Relaxed structures: I4/m Ti4O5(001) on Pm-3m BaZrO3(100)

2 cells of Ti4O5(001) on 5 of BaZrO3(100), with [1-10] along [012]; the film is strained by +0.6% and +0.6% in the plane and −0.2% along its normal. The learned potential PET-MAD placed the film on the substrate, for up to three pairs of terminations. DFT then relaxed up to 6 Å on each side of the interface, with the rest of the substrate held and the rest of the film rigid, and the same atoms of each slab alone.

The interface (25 Ba, 135 O, 48 Ti and 25 Zr atoms), relaxed in r2SCAN+rVV10:
233
Lattice="4.1947 8.3894 0 -8.3894 4.1947 0 0 0 44.8" pbc="T T F"
O -2.106 2.092 6.697
O -6.301 6.287 6.697
O -2.106 6.287 6.697
O 2.089 6.287 6.697
O -2.106 10.481 6.697
Ba -8.383 4.197 6.847
Ba -4.188 4.197 6.847
Ba 0.007 4.197 6.847
Ba -4.188 8.392 6.847
Ba 0.007 8.392 6.847
Zr -2.097 2.097 8.738
Zr -6.291 6.291 8.738
Zr -2.097 6.291 8.738
Zr 2.098 6.291 8.738
Zr -2.097 10.486 8.738
O -0.001 2.091 8.764
O -6.294 4.192 8.764
O -2.1 4.192 8.764
O 2.095 4.192 8.764
O -4.196 6.285 8.764
O -0.001 6.285 8.764
O -2.1 8.387 8.764
O 2.095 8.387 8.764
O -4.196 10.48 8.764
O -0.001 10.48 8.764
Ba 0 -0.001 10.912
O -2.098 2.096 10.889
Ba -4.195 4.194 10.912
Ba 0 4.194 10.912
O -6.293 6.29 10.889
O -2.098 6.29 10.889
O 2.097 6.29 10.889
Ba -4.194 8.389 10.912
Ba 0 8.389 10.912
O -2.098 10.485 10.889
O -4.195 2.097 12.978
Zr -2.097 2.097 12.978
O 0 2.097 12.978
O -6.292 4.195 12.978
O -2.097 4.195 12.978
O 2.097 4.195 12.978
Zr -6.292 6.292 12.978
O -4.195 6.292 12.978
Zr -2.097 6.292 12.978
O 0 6.292 12.978
Zr 2.097 6.292 12.978
O -2.097 8.389 12.978
O 2.097 8.389 12.978
O -4.195 10.487 12.978
Zr -2.097 10.487 12.978
Ba 0 0 15.076
O -2.097 2.097 15.076
Ba -4.195 4.195 15.076
Ba 0 4.195 15.076
O -6.292 6.292 15.076
O -2.097 6.292 15.076
O 2.097 6.292 15.076
Ba -4.195 8.389 15.076
Ba 0 8.389 15.076
O -2.097 10.487 15.076
O -4.195 2.097 17.173
Zr -2.097 2.097 17.173
O 0 2.097 17.173
O -6.292 4.195 17.173
O -2.097 4.195 17.173
O 2.097 4.195 17.173
Zr -6.292 6.292 17.173
O -4.195 6.292 17.173
Zr -2.097 6.292 17.173
O 0 6.292 17.173
Zr 2.097 6.292 17.173
O -2.097 8.389 17.173
O 2.097 8.389 17.173
O -4.195 10.487 17.173
Zr -2.097 10.487 17.173
Ba 0 0 19.27
O -2.097 2.097 19.27
Ba -4.195 4.195 19.27
Ba 0 4.195 19.27
O -6.292 6.292 19.27
O -2.097 6.292 19.27
O 2.097 6.292 19.27
Ba -4.195 8.389 19.27
Ba 0 8.389 19.27
O -2.097 10.487 19.27
O -0.003 2.089 21.323
O -2.108 4.197 21.329
O 0.003 6.301 21.323
O -6.282 8.387 21.33
Zr -2.088 2.099 21.361
O -6.269 4.2 21.369
Zr -6.294 6.3 21.361
O -4.195 6.292 21.437
Zr -2.096 6.284 21.361
Zr 2.088 6.29 21.361
O -2.121 8.384 21.369
O 2.097 8.389 21.436
O -4.201 10.51 21.372
Zr -2.097 10.487 21.376
O 0.006 10.464 21.372
O -2.055 2.235 23.463
Ba -4.208 4.135 23.465
Ba -8.336 4.181 23.468
Ba 0 4.194 23.486
O 2.056 6.155 23.463
O -6.44 6.328 23.458
O -1.95 6.256 23.457
Ba -4.181 8.449 23.465
Ba -0.054 8.403 23.467
O -2.098 10.488 23.453
O -4.195 6.292 25.178
O 2.097 8.389 25.195
Zr -2.051 2.005 25.508
Zr -2.192 6.246 25.499
Zr -6.197 6.338 25.5
Zr 2.051 6.385 25.509
O -6.233 4.238 25.577
O -2.102 4.161 25.642
O 2.102 4.228 25.644
O -0.035 6.301 25.649
O -2.158 8.347 25.575
O 0.045 10.427 25.579
O -4.24 10.546 25.58
Zr -2.098 10.487 25.615
O 0.035 2.088 25.651
Ti -6.197 4.069 27.599
Ti -2.19 8.514 27.595
Ti -0.125 10.387 27.598
Ti -4.069 10.585 27.599
O -2.146 2.08 27.684
Ti -0.015 2.161 27.723
Ti -2.033 4.231 27.725
O 0.001 4.194 27.74
Ti 2.035 4.16 27.727
O -6.26 6.231 27.667
Ti 0.009 6.228 27.722
O 2.145 6.31 27.685
O -2.134 6.354 27.662
O -4.142 4.044 27.81
O -8.243 4.245 27.81
O -0.148 8.338 27.81
O -4.248 8.539 27.81
O -2.097 10.486 27.916
Ti -1.995 2.015 29.699
O -4.107 2.152 29.735
O -6.339 4.289 29.726
Ti -2.152 6.167 29.674
Ti -6.221 6.412 29.683
Ti 2.006 6.373 29.701
O -2.055 8.29 29.725
O -4.281 10.431 29.736
O 0.089 2.041 29.811
O -2.144 4.094 29.816
Ti -4.262 4.285 29.831
O 2.144 4.294 29.815
O -4.188 6.284 29.782
O -0.078 6.351 29.812
Ti -4.135 8.284 29.826
Ti 4.122 8.31 29.845
O 2.091 8.389 29.789
Ti 0.054 8.474 29.855
O -2.147 2.187 31.811
Ti -6.226 4.094 31.795
O 0.01 4.188 31.839
O -6.34 6.175 31.785
O 2.153 6.193 31.811
O -2.037 6.406 31.778
Ti -2.132 8.495 31.797
Ti -0.058 10.369 31.816
O -2.098 10.49 31.777
Ti -4.14 10.598 31.822
O 0.014 0.089 31.857
Ti -0.06 2.221 31.87
O -4.133 4.124 31.859
Ti -2.011 4.33 31.905
Ti 0.064 6.157 31.872
Ti -6.352 8.246 31.901
O 0.008 8.292 31.87
O -4.232 8.456 31.855
Ti -2.106 1.978 33.879
O 0.031 2 33.894
O -4.197 2.198 33.915
O -2.084 4.083 33.919
O -6.305 4.284 33.896
Ti -4.173 4.303 33.88
O 2.095 4.295 33.915
Ti -2.159 6.151 33.851
O -4.186 6.286 33.858
Ti -6.211 6.424 33.862
O -0.013 6.381 33.896
Ti 2.119 6.4 33.88
Ti -4.203 8.27 33.879
O -2.066 8.292 33.894
O 2.106 8.383 33.858
Ti 0.081 8.521 33.862
O -4.181 10.375 33.919
Ti -4.256 12.443 33.851
O -0.056 0.11 35.866
O -2.094 2.17 35.949
O -4.183 4.102 35.948
O -6.214 6.161 35.87
O 2.109 6.199 35.948
O -2.153 6.402 35.866
O 0.078 8.259 35.87
O -4.192 8.462 35.949
Ti 0.074 2.197 36.026
Ti -6.347 4.076 36.025
O 0.003 4.185 35.953
Ti -2.027 4.338 36.029
Ti -0.055 6.173 36.025
Ti -6.357 8.225 36.024
Ti -2.024 8.489 36.026
Ti -0.065 10.323 36.024
O -2.094 10.477 35.953
Ti -4.124 10.63 36.029
Ti -2.011 6.132 37.846
Ti -6.378 6.423 37.848
Ti -0.086 8.52 37.848
Ti -4.108 12.424 37.846
Ti -2.01 2.032 37.871
Ti -4.269 4.233 37.874
Ti 2.023 6.331 37.874
Ti -4.107 8.324 37.871
O -0.016 1.97 38.105
O -4.074 2.173 38.106
O -2.205 4.087 38.108
O -6.268 4.304 38.107
O -4.187 6.282 38.105
O 0.024 6.401 38.107
O -2.114 8.262 38.105
O 2.105 8.379 38.105
O -6.171 8.465 38.106
O -4.302 10.379 38.108

The strained slab of I4/m Ti4O5(001) alone (60 O and 48 Ti atoms), relaxed in r2SCAN+rVV10:
108
Lattice="4.1947 8.3894 0 -8.3894 4.1947 0 0 0 24" pbc="T T F"
O 0.008 4.209 6.673
O -8.281 4.301 6.709
O -6.38 6.212 6.71
O -1.989 6.397 6.708
O -0.089 8.312 6.714
O -2.087 10.498 6.675
O -2.149 2.244 6.753
O -4.121 4.074 6.751
O 2.17 6.172 6.752
O -4.25 8.536 6.752
Ti -0.099 2.129 6.965
Ti -6.169 4.189 6.965
Ti -2.072 4.368 6.961
Ti 0.123 6.288 6.966
Ti -6.303 8.243 6.961
Ti -2.202 8.418 6.965
Ti -0.005 10.341 6.962
Ti -4.168 10.66 6.962
Ti -2.047 2.001 8.791
Ti -4.229 4.317 8.79
Ti -2.18 6.224 8.777
Ti -6.194 6.387 8.779
Ti 2.063 6.414 8.791
Ti -4.138 8.294 8.789
Ti 4.115 8.319 8.777
Ti 0.102 8.485 8.782
O 0.064 2.051 8.94
O -4.153 2.194 8.937
O -2.123 4.125 8.937
O -6.339 4.267 8.94
O 2.142 4.29 8.936
O -4.187 6.306 8.901
O -0.047 6.364 8.941
O -2.03 8.345 8.941
O 2.108 8.402 8.903
O -4.22 10.416 8.938
O -2.134 2.191 10.929
O -4.141 4.124 10.929
O -8.325 4.299 10.915
O -6.343 6.214 10.923
O 2.15 6.221 10.93
O -2.034 6.396 10.915
O -0.051 8.311 10.924
O -4.231 8.483 10.928
Ti -0.06 2.219 11.004
Ti -6.221 4.09 11.005
O 0.012 4.202 10.977
Ti -2.025 4.324 11.042
Ti 0.07 6.186 11.004
Ti -6.338 8.288 11.039
Ti -2.158 8.512 11.004
Ti -0.048 10.387 11.039
O -2.086 10.495 10.978
Ti -4.123 10.616 11.042
Ti -2.102 1.992 13.011
O 0.035 2.014 13.025
O -4.192 2.213 13.047
O -6.3 4.298 13.027
Ti -4.169 4.317 13.011
O 2.1 4.31 13.047
Ti -2.155 6.165 12.982
O -4.182 6.301 12.99
Ti -6.207 6.439 12.993
O -0.008 6.396 13.027
Ti 2.123 6.415 13.011
Ti -4.199 8.284 13.011
O -2.062 8.306 13.025
O 2.11 8.398 12.99
Ti 0.085 8.536 12.993
Ti -4.252 12.457 12.982
O -2.08 4.097 13.051
O -4.177 10.389 13.051
O -0.051 0.124 14.997
O -6.21 6.176 15.001
O -2.149 6.417 14.997
O 0.082 8.273 15.001
O -2.09 2.184 15.08
O -4.179 4.116 15.079
O 0.008 4.199 15.084
O 2.114 6.213 15.079
O -4.187 8.476 15.08
O -2.09 10.492 15.084
Ti 0.078 2.212 15.158
Ti -6.343 4.09 15.156
Ti -2.022 4.352 15.161
Ti -0.051 6.188 15.156
Ti -6.353 8.24 15.155
Ti -2.019 8.504 15.158
Ti -0.061 10.337 15.155
Ti -4.12 10.644 15.161
Ti -2.006 2.047 17.003
Ti -4.265 4.248 17.005
Ti -2.007 6.146 16.977
Ti 2.027 6.345 17.005
Ti -6.374 6.437 16.979
Ti -4.103 8.339 17.003
Ti -0.081 8.534 16.979
Ti -4.104 12.438 16.977
O -0.012 1.984 17.236
O -4.069 2.188 17.237
O -2.201 4.102 17.239
O -6.264 4.319 17.238
O -4.183 6.296 17.236
O 0.028 6.416 17.238
O -2.109 8.276 17.236
O 2.109 8.393 17.236
O -6.167 8.48 17.237
O -4.298 10.394 17.239

The interface (25 Ba, 135 O, 48 Ti and 25 Zr atoms), relaxed in r2SCAN+rVV10:
233
Lattice="4.1947 8.3894 0 -8.3894 4.1947 0 0 0 44.8" pbc="T T F"
Zr -2.099 2.093 6.683
O 0.002 2.095 6.655
O -6.289 4.192 6.656
O -2.094 4.192 6.656
Zr -6.294 6.288 6.683
O -4.192 6.289 6.655
Zr -2.099 6.288 6.683
O 0.002 6.289 6.655
Zr 2.096 6.288 6.683
O -6.289 8.387 6.656
O -2.094 8.387 6.656
O 2.101 8.387 6.656
O -4.192 10.484 6.655
Zr -2.099 10.483 6.683
O 0.002 10.484 6.655
Ba -4.197 4.192 8.59
Ba -0.002 4.192 8.59
Ba -4.197 8.387 8.59
Ba -0.002 8.387 8.59
Ba 4.193 8.387 8.59
O -2.095 2.096 8.665
O -6.29 6.29 8.665
O -2.095 6.29 8.665
O 2.1 6.291 8.665
O -2.095 10.485 8.665
Zr -2.1 2.096 10.785
O 0.001 2.095 10.776
O -6.289 4.194 10.777
O -2.094 4.194 10.777
Zr -6.294 6.291 10.785
O -4.193 6.289 10.776
Zr -2.1 6.291 10.785
O 0.001 6.289 10.776
Zr 2.095 6.291 10.785
O -6.289 8.388 10.777
O -2.094 8.388 10.777
O 2.1 8.388 10.777
O -4.193 10.484 10.776
Zr -2.1 10.486 10.785
O 0.001 10.484 10.776
Ba 0 0 12.86
O -2.097 2.097 12.86
Ba -4.195 4.195 12.86
Ba 0 4.195 12.86
O -6.292 6.292 12.86
O -2.097 6.292 12.86
O 2.097 6.292 12.86
Ba -4.195 8.389 12.86
Ba 0 8.389 12.86
O -2.097 10.487 12.86
O -4.195 2.097 14.957
Zr -2.097 2.097 14.957
O 0 2.097 14.957
O -6.292 4.195 14.957
O -2.097 4.195 14.957
O 2.097 4.195 14.957
Zr -6.292 6.292 14.957
O -4.195 6.292 14.957
Zr -2.097 6.292 14.957
O 0 6.292 14.957
Zr 2.097 6.292 14.957
O -2.097 8.389 14.957
O 2.097 8.389 14.957
O -4.195 10.487 14.957
Zr -2.097 10.487 14.957
Ba 0 0 17.055
O -2.097 2.097 17.055
Ba -4.195 4.195 17.055
Ba 0 4.195 17.055
O -6.292 6.292 17.055
O -2.097 6.292 17.055
O 2.097 6.292 17.055
Ba -4.195 8.389 17.055
Ba 0 8.389 17.055
O -2.097 10.487 17.055
O -4.195 2.097 19.152
Zr -2.097 2.097 19.152
O 0 2.097 19.152
O -6.292 4.195 19.152
O -2.097 4.195 19.152
O 2.097 4.195 19.152
Zr -6.292 6.292 19.152
O -4.195 6.292 19.152
Zr -2.097 6.292 19.152
O 0 6.292 19.152
Zr 2.097 6.292 19.152
O -2.097 8.389 19.152
O 2.097 8.389 19.152
O -4.195 10.487 19.152
Zr -2.097 10.487 19.152
Ba 0 0 21.245
Ba -4.208 4.185 21.211
Ba 0.009 4.183 21.213
O -2.094 6.294 21.185
Ba -4.206 8.399 21.212
Ba 0.01 8.396 21.213
O -2.1 2.049 21.265
O -6.342 6.296 21.263
O 2.146 6.29 21.266
O -2.096 10.534 21.265
O -2.11 4.167 23.278
O -4.222 6.304 23.274
Zr -2.102 6.288 23.279
O 0.025 6.279 23.284
O -2.087 8.415 23.279
O -4.196 2.097 23.374
Zr -2.101 2.051 23.4
O -0.018 2.13 23.381
O -6.26 4.211 23.374
O 2.098 4.196 23.374
Zr -6.337 6.293 23.402
Zr 2.139 6.292 23.402
O 2.064 8.371 23.381
O -4.179 10.452 23.386
Zr -2.099 10.527 23.4
Ba -0.113 4.246 25.172
Ba -4.148 4.292 25.16
O -2.102 6.297 25.236
Ba -4.103 8.322 25.171
Ba -0.077 8.27 25.168
O -2.111 2.111 25.527
O -6.277 6.319 25.52
O 2.1 6.272 25.531
O -2.061 10.494 25.528
Ba -8.382 4.199 25.771
O -4.17 2.136 27.629
Ti -2.14 2.066 27.6
O -6.176 4.268 27.63
Ti 2.147 6.229 27.604
Ti -6.321 6.355 27.625
O -6.234 8.389 27.616
Ti -2.002 10.567 27.606
O -0.026 2.217 27.652
O -1.955 4.152 27.659
O -4.216 6.213 27.666
O 0.078 6.442 27.659
O 2.052 8.355 27.654
O -2.133 8.479 27.665
O -4.112 10.398 27.673
Ti -3.999 4.175 27.972
Ti 0.105 4.395 27.98
Ti -4.171 8.238 27.987
Ti -0.087 8.485 27.985
Ti 0.118 2.016 29.713
Ti -6.354 4.145 29.709
Ti -2.109 4.291 29.716
Ti -0.025 6.232 29.72
Ti -4.072 6.393 29.729
O 2.079 6.375 29.749
Ti -2.042 8.32 29.724
Ti 2.207 8.5 29.736
Ti -4.228 10.617 29.734
O -2.004 2.186 29.753
O -8.363 4.218 29.753
O -6.188 6.268 29.761
O -2.048 6.306 29.831
O -2.121 10.442 29.755
O -0.003 4.127 29.907
O -4.226 4.277 29.903
O 0.082 8.348 29.908
O -4.135 8.502 29.918
O -0.023 2.185 31.835
O -2.029 4.121 31.843
O -6.234 4.315 31.817
O -4.224 6.218 31.841
Ti 2.208 6.197 31.838
Ti -6.332 6.419 31.841
O 0.102 6.406 31.835
O 2.12 8.307 31.835
O -2.087 8.5 31.843
O -4.096 10.439 31.843
Ti -2.122 1.998 31.877
O -4.155 2.114 31.853
Ti -4.117 4.093 31.934
O -6.255 8.405 31.872
Ti -0.002 8.526 31.937
Ti -1.992 10.628 31.891
Ti 0.087 4.332 31.966
Ti -4.204 8.295 31.964
Ti 0.025 1.997 33.913
O -2.066 2.218 33.949
Ti -6.32 4.073 33.884
O -8.347 4.208 33.892
O -4.174 4.303 33.929
Ti -2.042 4.322 33.913
O -6.227 6.214 33.927
Ti -0.028 6.17 33.884
O -2.055 6.305 33.892
Ti -4.08 6.443 33.895
O 2.119 6.4 33.929
Ti -2.072 8.289 33.913
O 0.065 8.311 33.927
O -4.163 8.51 33.949
Ti 2.212 8.541 33.895
Ti -4.139 10.614 33.913
O 0.047 4.102 33.953
O -2.05 10.394 33.953
O -6.314 4.324 35.899
O -4.083 6.181 35.904
O -0.022 6.421 35.899
O 2.209 8.278 35.904
O -4.158 2.107 35.986
O 0.037 2.189 35.982
O -2.052 4.121 35.981
O -6.255 8.399 35.986
O -2.06 8.481 35.982
O -4.149 10.413 35.981
Ti -2.129 1.953 36.057
Ti -4.216 4.095 36.059
Ti 0.105 4.357 36.063
Ti 2.076 6.192 36.059
Ti -6.185 6.411 36.06
Ti -4.226 8.245 36.057
Ti 0.108 8.509 36.06
Ti -1.993 10.649 36.063
Ti 0.121 2.051 37.905
Ti -6.172 4.054 37.879
Ti -2.138 4.253 37.907
Ti 0.12 6.151 37.879
Ti -4.247 6.442 37.882
Ti -1.976 8.344 37.905
Ti 2.045 8.539 37.882
Ti -4.236 10.545 37.907
O -1.943 2.193 38.139
O -0.074 4.107 38.141
O -8.348 4.204 38.138
O -4.137 4.323 38.14
O -6.275 6.184 38.138
O -2.056 6.301 38.138
O 2.155 6.421 38.14
O 0.017 8.281 38.138
O -4.04 8.485 38.139
O -2.171 10.399 38.141
